Relaxed point defects in AgAlTe2 (I-42d)

Each is one defect in a periodic cell, named by the atoms that it adds and removes. Nearby atoms may have rearranged, and its site needn't be the most stable one. Unless it was free, the lattice is the bulk crystal's, which may come from another functional.

One Ag vacancy (Ag15Al16Te32), relaxed in r2SCAN+rVV10:
63
Lattice="-12.6881 0 0 0 -12.6881 0 19.0322 19.0322 12.0194" pbc="T T T"
Al -9.557 -9.556 0.034
Ag -6.344 -6.344 0
Ag 0 -6.344 0.015
Al -3.131 -3.132 0.034
Te -1.639 -1.432 1.336
Te 1.639 1.432 1.336
Te -1.709 -7.95 1.514
Te -8.074 -7.936 1.5
Te -4.614 -4.752 1.5
Te 1.709 -4.738 1.514
Te -8.053 -1.592 1.501
Te -4.635 1.592 1.501
Ag -0.081 -3.08 2.91
Ag 0.081 3.08 2.91
Al -3.157 -6.342 3.006
Al 3.157 -6.346 3.006
Ag -6.344 -3.179 3.006
Al -3.146 -0.038 2.953
Al 3.146 0.038 2.953
Ag -6.344 3.179 3.006
Te -1.562 -4.859 4.488
Te 4.755 -4.893 4.514
Te -4.749 -1.459 4.502
Te 1.584 -1.458 4.478
Te -1.584 1.458 4.478
Te 4.749 1.459 4.502
Te -4.755 4.893 4.514
Te 1.562 4.859 4.488
Ag 3.155 -3.165 6.003
Al 0 0 5.985
Al 6.344 0 6.01
Ag -3.155 3.165 6.003
Ag 3.179 3.189 6.016
Al 0 6.344 6.01
Al 6.344 6.344 6.034
Ag 9.509 9.499 6.016
Te 1.451 1.589 7.505
Te 7.803 1.596 7.517
Te 4.886 4.76 7.541
Te 11.203 4.782 7.532
Te 1.485 7.906 7.532
Te 7.802 7.928 7.541
Te 4.885 11.093 7.517
Te 11.237 11.099 7.505
Al 12.686 3.187 9.013
Al 12.69 9.501 9.013
Ag 3.165 12.688 9.013
Ag 9.523 12.688 9.013
Al 6.382 3.198 9.066
Ag 9.424 6.263 9.109
Ag 3.264 6.425 9.109
Al 6.306 9.491 9.066
Te 14.294 4.635 10.505
Te 11.082 8.053 10.505
Te 7.936 10.979 10.518
Te 14.28 10.958 10.52
Te 4.752 14.397 10.518
Te 11.096 14.418 10.52
Te 7.776 4.705 10.684
Te 4.912 7.983 10.684
Ag 12.688 6.344 12.005
Al 15.9 9.475 11.986
Al 9.476 15.901 11.986
